Relaxed structures from a DFT study of the etch step *NiF + *F → NiF2(g) (the Ni is an adatom, and takes F from the terrace) on NiAl(110) with 9.7 F per nm² on its terrace

They can include metastable forms and reference structures, such as a clean host or a free molecule. Learned potentials proposed many of the starting structures, and made any amorphous part.

A slab (Al32F10Ni33), relaxed in r2SCAN+rVV10 with the first 32 atoms held:
75
Lattice="11.4299 0 0 -5.7149 8.0822 0 0 0 20" pbc="T T F"
Al 1.429 0 6
Al 4.286 0 6
Al 7.144 0 6
Al 10.001 0 6
Ni 0 2.021 6
Ni 2.857 2.021 6
Ni 5.715 2.021 6
Ni 8.572 2.021 6
Al -1.429 4.041 6
Al 1.429 4.041 6
Al 4.286 4.041 6
Al 7.144 4.041 6
Ni -2.857 6.062 6
Ni 0 6.062 6
Ni 2.857 6.062 6
Ni 5.715 6.062 6
Ni 0 0 8.021
Ni 2.857 0 8.021
Ni 5.715 0 8.021
Ni 8.572 0 8.021
Al -1.429 2.021 8.021
Al 1.429 2.021 8.021
Al 4.286 2.021 8.021
Al 7.144 2.021 8.021
Ni -2.857 4.041 8.021
Ni 0 4.041 8.021
Ni 2.858 4.041 8.021
Ni 5.715 4.041 8.021
Al -4.286 6.062 8.021
Al -1.429 6.062 8.021
Al 1.429 6.062 8.021
Al 4.286 6.062 8.021
Al 7.225 0.013 9.947
Al 10.031 0.003 9.941
Al 1.381 4.069 9.893
Al 4.281 0.008 10.039
Ni 2.775 1.997 9.976
Ni 5.778 2.032 10.027
Al -1.419 4.044 9.954
Al 4.266 4.012 9.992
Al -4.321 8.05 9.961
Ni -0.001 2.016 10.134
Al 7.18 4.051 10.092
Ni 2.888 6.048 10.112
Ni -2.845 6.103 10.141
Ni 5.676 5.999 10.174
Ni 0.01 6.136 10.164
Ni 8.554 2.054 10.415
Ni -0.006 0.098 11.831
Ni 5.923 0.142 11.77
Ni 0.045 4.002 11.806
Ni 2.6 3.951 11.779
Ni 3.038 8.076 11.784
Ni 2.614 0.12 11.889
Al 4.2 1.958 11.898
Ni 5.587 3.902 11.911
Ni -2.549 4.187 11.904
Al 1.485 6.029 12.279
Al 7.006 6.082 12.26
Al 4.215 5.781 12.378
Al -1.251 6.218 12.358
Al -1.324 2.096 12.503
Al 7.372 1.972 12.827
Al 1.537 2.096 12.953
F -1.992 7.35 13.449
F -3.463 5.29 13.462
F 5.55 6.499 13.458
F 2.86 6.573 13.459
F 6.551 0.645 13.627
Ni 3.825 3.453 13.6
F 0.191 5.94 13.562
F 6.542 3.215 13.673
F -0.046 1.924 13.849
F 8.863 1.97 13.855
F 2.423 2.335 14.471

A slab (Al32F10Ni33, net moment 0.9 μB), relaxed in r2SCAN+rVV10 with the first 32 atoms held:
75
Lattice="11.4299 0 0 -5.7149 8.0822 0 0 0 20" pbc="T T F"
Al 1.429 0 6
Al 4.286 0 6
Al 7.144 0 6
Al 10.001 0 6
Ni 0 2.021 6
Ni 2.857 2.021 6
Ni 5.715 2.021 6
Ni 8.572 2.021 6
Al -1.429 4.041 6
Al 1.429 4.041 6
Al 4.286 4.041 6
Al 7.144 4.041 6
Ni -2.857 6.062 6
Ni 0 6.062 6
Ni 2.857 6.062 6
Ni 5.715 6.062 6
Ni 0 0 8.021
Ni 2.857 0 8.021
Ni 5.715 0 8.021
Ni 8.572 0 8.021
Al -1.429 2.021 8.021
Al 1.429 2.021 8.021
Al 4.286 2.021 8.021
Al 7.144 2.021 8.021
Ni -2.857 4.041 8.021
Ni 0 4.041 8.021
Ni 2.858 4.041 8.021
Ni 5.715 4.041 8.021
Al -4.286 6.062 8.021
Al -1.429 6.062 8.021
Al 1.429 6.062 8.021
Al 4.286 6.062 8.021
Al 7.216 0.023 9.934
Al 10.026 0.009 9.941
Al -1.397 4.049 9.946
Al 1.403 4.066 9.917
Al 4.281 0.004 10.046
Ni 2.775 1.995 9.974
Ni 5.769 2.043 10.039
Al 4.259 4.018 9.954
Al -4.322 8.047 9.952
Ni 0.003 2.024 10.105
Al 7.161 4.06 10.138
Ni -2.846 6.101 10.128
Ni 2.867 6.058 10.107
Ni 5.672 6.005 10.189
Ni 0.019 6.136 10.18
Ni 8.551 2.081 10.367
Ni 8.727 0.033 11.771
Ni -0.003 0.099 11.813
Ni 5.94 0.145 11.769
Ni 0.093 4.006 11.822
Ni 2.713 4.01 11.796
Ni 2.584 0.118 11.886
Al 4.178 1.934 11.905
Ni 5.44 3.941 11.917
Ni -2.484 4.232 11.889
Al 4.221 5.94 12.347
Al 1.49 6.034 12.309
Al 7.001 6.088 12.285
Al -1.23 6.252 12.389
Al -1.345 2.115 12.462
Al 7.339 2.061 12.749
Al 1.485 2.115 12.906
F -3.419 5.285 13.445
F 5.569 6.381 13.531
F 2.853 6.585 13.493
F -2.002 7.382 13.46
F 6.545 0.738 13.597
F 6.493 3.304 13.594
F 0.196 5.993 13.599
Ni 3.709 3.341 13.708
F -0.103 1.762 13.788
F 8.819 2.063 13.798
F 2.278 2.288 14.5

A slab (Al32F10Ni33), relaxed in r2SCAN+rVV10 with the first 32 atoms held:
75
Lattice="11.4299 0 0 -5.7149 8.0822 0 0 0 20" pbc="T T F"
Al 1.429 0 6
Al 4.286 0 6
Al 7.144 0 6
Al 10.001 0 6
Ni 0 2.021 6
Ni 2.857 2.021 6
Ni 5.715 2.021 6
Ni 8.572 2.021 6
Al -1.429 4.041 6
Al 1.429 4.041 6
Al 4.286 4.041 6
Al 7.144 4.041 6
Ni -2.857 6.062 6
Ni 0 6.062 6
Ni 2.857 6.062 6
Ni 5.715 6.062 6
Ni 0 0 8.021
Ni 2.857 0 8.021
Ni 5.715 0 8.021
Ni 8.572 0 8.021
Al -1.429 2.021 8.021
Al 1.429 2.021 8.021
Al 4.286 2.021 8.021
Al 7.144 2.021 8.021
Ni -2.857 4.041 8.021
Ni 0 4.041 8.021
Ni 2.858 4.041 8.021
Ni 5.715 4.041 8.021
Al -4.286 6.062 8.021
Al -1.429 6.062 8.021
Al 1.429 6.062 8.021
Al 4.286 6.062 8.021
Ni 2.828 2.004 9.949
Al 4.278 4.021 9.944
Al 1.435 4.051 9.902
Al -4.31 8.055 9.936
Al -1.405 4.046 10.015
Al 7.097 4.044 10.025
Al -1.426 8.054 9.989
Al 1.454 8.065 9.994
Al 4.312 8.081 9.952
Ni -0.019 2.005 10.121
Ni 5.779 1.996 10.092
Ni 2.885 6.054 10.14
Ni 8.578 2.017 10.209
Ni -2.871 6.049 10.165
Ni 5.678 6.027 10.24
Ni 0.011 6.059 10.186
Ni 2.73 0.065 11.796
Ni 0.258 3.906 11.795
Ni 2.785 3.977 11.782
Ni 8.544 4.058 11.772
Ni 2.986 7.922 11.783
Ni -5.662 8.042 11.806
Ni 0.017 8.05 11.832
Ni 5.463 3.911 11.896
Al 4.216 1.895 11.983
Al -1.442 6.118 12.33
Al -1.313 2.044 12.388
Al 1.439 5.961 12.399
Al -4.282 6.086 12.388
Al 7.189 1.943 12.515
Al 4.279 5.858 12.543
Al 1.616 2.005 12.847
F 8.775 1.28 13.38
F -1.315 3.504 13.378
F -0.01 1.334 13.537
F 7.251 3.388 13.484
F 6.27 0.897 13.584
F -2.826 5.972 13.585
F -0.046 5.968 13.571
Ni 3.776 3.364 13.69
F 5.79 6.139 13.678
F 2.805 6.287 13.686
F 2.208 2.386 14.468

A slab (Al32F10Ni33, net moment 1 μB), relaxed in r2SCAN+rVV10 with the first 32 atoms held:
75
Lattice="11.4299 0 0 -5.7149 8.0822 0 0 0 20" pbc="T T F"
Al 1.429 0 6
Al 4.286 0 6
Al 7.144 0 6
Al 10.001 0 6
Ni 0 2.021 6
Ni 2.857 2.021 6
Ni 5.715 2.021 6
Ni 8.572 2.021 6
Al -1.429 4.041 6
Al 1.429 4.041 6
Al 4.286 4.041 6
Al 7.144 4.041 6
Ni -2.857 6.062 6
Ni 0 6.062 6
Ni 2.857 6.062 6
Ni 5.715 6.062 6
Ni 0 0 8.021
Ni 2.857 0 8.021
Ni 5.715 0 8.021
Ni 8.572 0 8.021
Al -1.429 2.021 8.021
Al 1.429 2.021 8.021
Al 4.286 2.021 8.021
Al 7.144 2.021 8.021
Ni -2.857 4.041 8.021
Ni 0 4.041 8.021
Ni 2.858 4.041 8.021
Ni 5.715 4.041 8.021
Al -4.286 6.062 8.021
Al -1.429 6.062 8.021
Al 1.429 6.062 8.021
Al 4.286 6.062 8.021
Ni 2.832 2.005 9.936
Al 1.444 4.051 9.907
Al -4.311 8.058 9.933
Al 10.024 0 9.954
Al -1.399 4.049 10.019
Al 4.281 4.025 9.952
Al 7.095 4.045 10.022
Al -1.429 8.052 9.99
Al 1.449 8.065 9.99
Ni -0.02 2.009 10.112
Ni 5.777 1.998 10.094
Ni 2.88 6.055 10.145
Ni 8.574 2.023 10.207
Ni 5.683 6.031 10.238
Ni -2.873 6.051 10.161
Ni 0.013 6.057 10.187
Ni 2.719 0.074 11.795
Ni 0.284 3.892 11.803
Ni 2.8 3.983 11.802
Ni 8.544 4.066 11.765
Ni 2.969 7.95 11.779
Ni -5.664 8.068 11.804
Ni 0.012 8.053 11.83
Ni 5.467 3.908 11.908
Al 4.199 1.9 11.972
Al -1.452 6.127 12.33
Al -1.327 2.053 12.39
Al 1.431 5.956 12.406
Al -4.284 6.113 12.385
Al 7.178 1.94 12.505
Al 4.279 5.908 12.483
Al 1.594 1.995 12.867
F 8.748 1.313 13.394
F -1.359 3.526 13.364
F 7.149 3.402 13.459
F 6.253 0.902 13.582
F -0.044 1.352 13.561
F -2.837 5.961 13.584
F -0.062 5.982 13.573
Ni 3.71 3.333 13.749
F 5.775 6.104 13.661
F 2.811 6.311 13.664
F 2.194 2.316 14.51

A slab (Al32F10Ni33), relaxed in r2SCAN+rVV10 with the first 32 atoms held:
75
Lattice="11.4299 0 0 -5.7149 8.0822 0 0 0 20" pbc="T T F"
Al 1.429 0 6
Al 4.286 0 6
Al 7.144 0 6
Al 10.001 0 6
Ni 0 2.021 6
Ni 2.857 2.021 6
Ni 5.715 2.021 6
Ni 8.572 2.021 6
Al -1.429 4.041 6
Al 1.429 4.041 6
Al 4.286 4.041 6
Al 7.144 4.041 6
Ni -2.857 6.062 6
Ni 0 6.062 6
Ni 2.857 6.062 6
Ni 5.715 6.062 6
Ni 0 0 8.021
Ni 2.857 0 8.021
Ni 5.715 0 8.021
Ni 8.572 0 8.021
Al -1.429 2.021 8.021
Al 1.429 2.021 8.021
Al 4.286 2.021 8.021
Al 7.144 2.021 8.021
Ni -2.857 4.041 8.021
Ni 0 4.041 8.021
Ni 2.858 4.041 8.021
Ni 5.715 4.041 8.021
Al -4.286 6.062 8.021
Al -1.429 6.062 8.021
Al 1.429 6.062 8.021
Al 4.286 6.062 8.021
Al 7.165 0.001 9.93
Al -1.396 4.04 9.946
Al 4.244 4.02 9.944
Al 1.402 4.062 9.904
Al 4.28 0.005 10.01
Ni 2.795 1.985 10.007
Al -4.292 8.038 9.987
Al 4.309 8.073 9.966
Ni 0.007 1.98 10.119
Ni 8.572 2.036 10.146
Ni 5.794 2.056 10.115
Al 7.147 4.054 10.091
Ni 5.665 6.012 10.133
Ni -2.817 6.057 10.172
Ni -0.002 6.107 10.164
Ni 2.879 6.054 10.179
Ni 2.853 7.982 11.735
Ni 0.081 3.948 11.789
Ni 2.666 3.939 11.784
Ni -5.685 8.062 11.827
Ni 0.124 8.058 11.778
Ni 2.758 0.131 11.893
Ni -2.577 4.075 11.862
Ni 5.409 4.07 11.897
Al 4.259 1.987 11.979
Al 7.122 5.957 12.163
Al -1.305 2.007 12.306
Al 7.218 2.046 12.42
Al 1.404 5.971 12.376
Al -1.346 6.055 12.397
Al 4.115 5.872 12.668
Al 1.508 2.049 12.882
F 8.773 1.303 13.332
F 7.509 3.445 13.387
F 6.171 1.089 13.471
F -2.054 7.241 13.459
F 4.879 7.209 13.484
F 0.043 5.764 13.606
F -0.137 1.949 13.732
Ni 3.796 3.464 13.679
F 2.593 6.184 13.741
F 7.134 5.969 13.828
F 2.326 2.349 14.422

A slab (Al32F10Ni33, net moment 0.9 μB), relaxed in r2SCAN+rVV10 with the first 32 atoms held:
75
Lattice="11.4299 0 0 -5.7149 8.0822 0 0 0 22.5" pbc="T T F"
Al 1.429 0 6
Al 4.286 0 6
Al 7.144 0 6
Al 10.001 0 6
Ni 0 2.021 6
Ni 2.857 2.021 6
Ni 5.715 2.021 6
Ni 8.572 2.021 6
Al -1.429 4.041 6
Al 1.429 4.041 6
Al 4.286 4.041 6
Al 7.144 4.041 6
Ni -2.857 6.062 6
Ni 0 6.062 6
Ni 2.857 6.062 6
Ni 5.715 6.062 6
Ni 0 0 8.021
Ni 2.857 0 8.021
Ni 5.715 0 8.021
Ni 8.572 0 8.021
Al -1.429 2.021 8.021
Al 1.429 2.021 8.021
Al 4.286 2.021 8.021
Al 7.144 2.021 8.021
Ni -2.857 4.041 8.021
Ni 0 4.041 8.021
Ni 2.858 4.041 8.021
Ni 5.715 4.041 8.021
Al -4.286 6.062 8.021
Al -1.429 6.062 8.021
Al 1.429 6.062 8.021
Al 4.286 6.062 8.021
Al 7.216 0.024 9.933
Al 10.025 0.01 9.941
Al -1.396 4.05 9.946
Al 1.404 4.066 9.916
Al 4.282 0.005 10.046
Ni 2.773 1.995 9.976
Ni 5.77 2.045 10.041
Al 4.258 4.018 9.953
Al -4.321 8.046 9.952
Ni 0.003 2.025 10.104
Al 7.16 4.062 10.141
Ni -2.845 6.101 10.128
Ni 2.866 6.059 10.109
Ni 5.67 6.006 10.19
Ni 0.02 6.136 10.181
Ni 8.552 2.083 10.364
Ni 8.723 0.034 11.77
Ni -0.004 0.098 11.811
Ni 5.939 0.144 11.769
Ni 0.096 4.005 11.82
Ni 2.714 4.011 11.797
Ni 2.586 0.118 11.885
Al 4.178 1.933 11.906
Ni 5.432 3.944 11.919
Ni -2.483 4.237 11.888
Al 1.489 6.034 12.313
Al 6.999 6.089 12.287
Al 4.219 5.944 12.351
Al -1.231 6.254 12.391
Al -1.345 2.115 12.455
Al 7.338 2.062 12.742
Al 1.485 2.115 12.903
F -3.419 5.285 13.443
F 5.569 6.378 13.535
F 2.852 6.582 13.498
F -2.006 7.384 13.461
F 6.548 0.743 13.595
F 6.494 3.306 13.587
F 0.194 5.996 13.602
Ni 3.704 3.337 13.711
F -0.104 1.753 13.78
F 8.82 2.073 13.791
F 2.274 2.281 14.501

A slab (Al32F8Ni32), relaxed in r2SCAN+rVV10 with the first 32 atoms held:
72
Lattice="11.4299 0 0 -5.7149 8.0822 0 0 0 22.5" pbc="T T F"
Al 1.429 0 6
Al 4.286 0 6
Al 7.144 0 6
Al 10.001 0 6
Ni 0 2.021 6
Ni 2.857 2.021 6
Ni 5.715 2.021 6
Ni 8.572 2.021 6
Al -1.429 4.041 6
Al 1.429 4.041 6
Al 4.286 4.041 6
Al 7.144 4.041 6
Ni -2.857 6.062 6
Ni 0 6.062 6
Ni 2.857 6.062 6
Ni 5.715 6.062 6
Ni 0 0 8.021
Ni 2.857 0 8.021
Ni 5.715 0 8.021
Ni 8.572 0 8.021
Al -1.429 2.021 8.021
Al 1.429 2.021 8.021
Al 4.286 2.021 8.021
Al 7.144 2.021 8.021
Ni -2.857 4.041 8.021
Ni 0 4.041 8.021
Ni 2.858 4.041 8.021
Ni 5.715 4.041 8.021
Al -4.286 6.062 8.021
Al -1.429 6.062 8.021
Al 1.429 6.062 8.021
Al 4.286 6.062 8.021
Al 1.435 4.035 9.949
Al -1.396 4.063 9.922
Al 7.153 0.042 9.965
Ni 2.844 2.009 9.975
Ni 5.703 2.038 10.012
Al 4.246 4.039 9.965
Ni 5.708 6.005 10.046
Al -4.29 8.061 9.986
Ni 0.001 1.989 10.1
Ni 8.615 2.03 10.051
Al 7.14 4.012 10.069
Ni 0.042 6.122 10.12
Ni 2.821 6.077 10.112
Al -1.438 8.076 10.057
Al 4.3 8.058 10.05
Ni -2.872 6.062 10.185
Ni 8.552 0.127 11.847
Ni 2.776 3.975 11.841
Ni -2.66 4.087 11.775
Ni 0.028 4.055 11.762
Ni 2.743 0.111 11.901
Ni 5.781 0.186 11.856
Ni 5.551 4.003 11.867
Ni 5.824 7.889 11.914
Al 4.212 2.065 12.119
Al 4.241 6.048 12.191
Al -1.418 2.004 12.292
Al 1.367 2.027 12.272
Al 1.454 5.966 12.318
Al -1.323 6.157 12.269
Al -4.196 5.971 12.501
F 7.046 1.074 13.243
F 0.105 6.388 13.509
F 2.831 6.426 13.476
F -0.079 2.002 13.556
F 8.765 2.811 13.578
F -2.564 6.42 13.553
Al 6.913 2.825 13.67
F 7.035 4.745 13.851
F 6.335 2.638 15.203

A slab (Al32F10Ni33, net moment 1 μB), relaxed in r2SCAN+rVV10 with the first 32 atoms held:
75
Lattice="11.4299 0 0 -5.7149 8.0822 0 0 0 22.5" pbc="T T F"
Al 1.429 0 6
Al 4.286 0 6
Al 7.144 0 6
Al 10.001 0 6
Ni 0 2.021 6
Ni 2.857 2.021 6
Ni 5.715 2.021 6
Ni 8.572 2.021 6
Al -1.429 4.041 6
Al 1.429 4.041 6
Al 4.286 4.041 6
Al 7.144 4.041 6
Ni -2.857 6.062 6
Ni 0 6.062 6
Ni 2.857 6.062 6
Ni 5.715 6.062 6
Ni 0 0 8.021
Ni 2.857 0 8.021
Ni 5.715 0 8.021
Ni 8.572 0 8.021
Al -1.429 2.021 8.021
Al 1.429 2.021 8.021
Al 4.286 2.021 8.021
Al 7.144 2.021 8.021
Ni -2.857 4.041 8.021
Ni 0 4.041 8.021
Ni 2.858 4.041 8.021
Ni 5.715 4.041 8.021
Al -4.286 6.062 8.021
Al -1.429 6.062 8.021
Al 1.429 6.062 8.021
Al 4.286 6.062 8.021
Al -1.427 4.052 9.911
Al 4.292 0.025 9.994
Al 1.386 4.027 9.967
Al 4.293 4.031 10.001
Al 7.187 4.05 9.953
Al -4.314 8.078 9.979
Al 1.436 8.074 9.969
Al 4.27 8.055 9.989
Ni 2.839 2.037 10.085
Ni 5.739 2.028 10.059
Ni 8.602 1.997 10.116
Ni 2.818 6.008 10.092
Ni 5.735 6.026 10.074
Ni -0.011 1.988 10.192
Ni -2.815 6.119 10.234
Ni -0.018 6.098 10.211
Ni 2.804 0.073 11.781
Ni 5.772 0.161 11.829
Ni -2.765 3.999 11.762
Ni -0.119 3.972 11.778
Ni 2.766 3.968 11.84
Ni 5.847 4.05 11.839
Ni 2.844 7.995 11.831
Ni 5.634 8.004 11.827
Al 4.338 2.101 12.221
Al 7.208 2.09 12.202
Al 4.277 5.945 12.184
Al 1.405 5.864 12.317
Al 9.938 1.89 12.39
Al 1.294 2.09 12.428
Al 7.211 5.954 12.36
Al -1.421 6.167 12.489
F -0.063 5.302 13.441
F 2.217 1.089 13.501
F 6.443 7.015 13.494
F 1.865 7.065 13.478
F -1.003 7.562 13.462
F 8.478 1.975 13.591
F -2.773 5.585 13.563
F -0.195 2.116 13.655
Ni 4.326 4.03 13.802
F 4.523 2.145 14
F 4.172 5.92 13.968

A slab (Al32F10Ni33, net moment 1.3 μB), relaxed in r2SCAN+rVV10 with the first 32 atoms held:
75
Lattice="11.4299 0 0 -5.7149 8.0822 0 0 0 22.5" pbc="T T F"
Al 1.429 0 6
Al 4.286 0 6
Al 7.144 0 6
Al 10.001 0 6
Ni 0 2.021 6
Ni 2.857 2.021 6
Ni 5.715 2.021 6
Ni 8.572 2.021 6
Al -1.429 4.041 6
Al 1.429 4.041 6
Al 4.286 4.041 6
Al 7.144 4.041 6
Ni -2.857 6.062 6
Ni 0 6.062 6
Ni 2.857 6.062 6
Ni 5.715 6.062 6
Ni 0 0 8.021
Ni 2.857 0 8.021
Ni 5.715 0 8.021
Ni 8.572 0 8.021
Al -1.429 2.021 8.021
Al 1.429 2.021 8.021
Al 4.286 2.021 8.021
Al 7.144 2.021 8.021
Ni -2.857 4.041 8.021
Ni 0 4.041 8.021
Ni 2.858 4.041 8.021
Ni 5.715 4.041 8.021
Al -4.286 6.062 8.021
Al -1.429 6.062 8.021
Al 1.429 6.062 8.021
Al 4.286 6.062 8.021
Al -1.411 4.046 9.918
Al 1.433 4.027 9.937
Al -4.263 8.065 9.947
Al -1.44 8.06 9.938
Al 7.141 0.015 9.992
Ni 2.859 2.021 10.007
Al 4.258 4.049 9.962
Ni 2.846 6.084 10.044
Al 4.306 8.057 10.033
Ni 8.61 1.991 10.113
Ni 5.681 2.057 10.078
Al 7.174 4.034 10.087
Ni 5.732 6.018 10.118
Ni -0.012 6.068 10.081
Ni -0.062 1.961 10.257
Ni -2.901 6.038 10.366
Ni 0.061 4.045 11.73
Ni 2.944 0.099 11.801
Ni 5.625 0.091 11.781
Ni -2.581 3.919 11.824
Ni -5.547 7.928 11.803
Ni 2.804 4.046 11.855
Ni 5.513 4.012 11.863
Ni 2.803 8.014 11.876
Al 7.104 2.041 12.12
Al 1.501 2.062 12.186
Al 1.411 6.052 12.169
Al 4.193 6.054 12.211
Al 4.238 2.01 12.417
Al -1.299 6.152 12.368
Al -3.999 5.957 12.726
Al -1.137 1.917 12.751
F 9.46 0.641 13.551
F -1.83 3.27 13.593
F 6.685 4.649 13.559
F 0.168 6.015 13.552
F -4.781 7.267 13.562
F 0.452 1.937 13.686
F -2.468 6.049 13.744
F 7.049 1.925 13.787
Ni 4.086 4.089 13.915
F 4.239 6.01 13.987
F 4.174 2.19 14.193

A slab (Al32F10Ni33, net moment 0.9 μB), relaxed in r2SCAN+rVV10 with the first 32 atoms held:
75
Lattice="11.4299 0 0 -5.7149 8.0822 0 0 0 22.5" pbc="T T F"
Al 1.429 0 6
Al 4.286 0 6
Al 7.144 0 6
Al 10.001 0 6
Ni 0 2.021 6
Ni 2.857 2.021 6
Ni 5.715 2.021 6
Ni 8.572 2.021 6
Al -1.429 4.041 6
Al 1.429 4.041 6
Al 4.286 4.041 6
Al 7.144 4.041 6
Ni -2.857 6.062 6
Ni 0 6.062 6
Ni 2.857 6.062 6
Ni 5.715 6.062 6
Ni 0 0 8.021
Ni 2.857 0 8.021
Ni 5.715 0 8.021
Ni 8.572 0 8.021
Al -1.429 2.021 8.021
Al 1.429 2.021 8.021
Al 4.286 2.021 8.021
Al 7.144 2.021 8.021
Ni -2.857 4.041 8.021
Ni 0 4.041 8.021
Ni 2.858 4.041 8.021
Ni 5.715 4.041 8.021
Al -4.286 6.062 8.021
Al -1.429 6.062 8.021
Al 1.429 6.062 8.021
Al 4.286 6.062 8.021
Al -1.428 4.04 9.927
Al 4.284 0.019 9.981
Al 1.407 4.04 9.956
Al 4.277 4.035 9.966
Al 7.184 4.051 9.983
Al -4.302 8.065 9.969
Al 1.435 8.074 9.989
Al 4.272 8.067 10.001
Ni 0.029 1.992 10.146
Ni 2.84 2.032 10.082
Ni 5.74 2.03 10.097
Ni 8.565 2.003 10.105
Ni 2.827 6.041 10.102
Ni 5.725 6.029 10.062
Ni -2.809 6.086 10.225
Ni -0.018 6.092 10.187
Ni 2.804 0.039 11.776
Ni 5.724 0.132 11.809
Ni -2.747 3.904 11.817
Ni -0.057 3.985 11.758
Ni 2.799 3.996 11.832
Ni 5.738 4.055 11.804
Ni 5.675 7.979 11.819
Ni 8.574 0.017 11.89
Al 10.027 1.897 12.213
Al 4.289 2.085 12.21
Al 4.269 5.984 12.202
Al 7.16 2.086 12.335
Al 1.416 5.906 12.284
Al 7.203 5.909 12.292
Al 1.325 2.098 12.394
Al -1.408 6.126 12.444
F -0.034 5.314 13.419
F -1.095 7.529 13.439
F 2.199 1.081 13.485
F -2.759 5.428 13.464
F 6.51 6.956 13.479
F 1.896 7.092 13.453
F -0.204 2.113 13.584
Ni 4.318 4.032 13.821
F 4.474 2.146 13.976
F 7.358 2.057 14.003
F 4.193 5.924 13.982
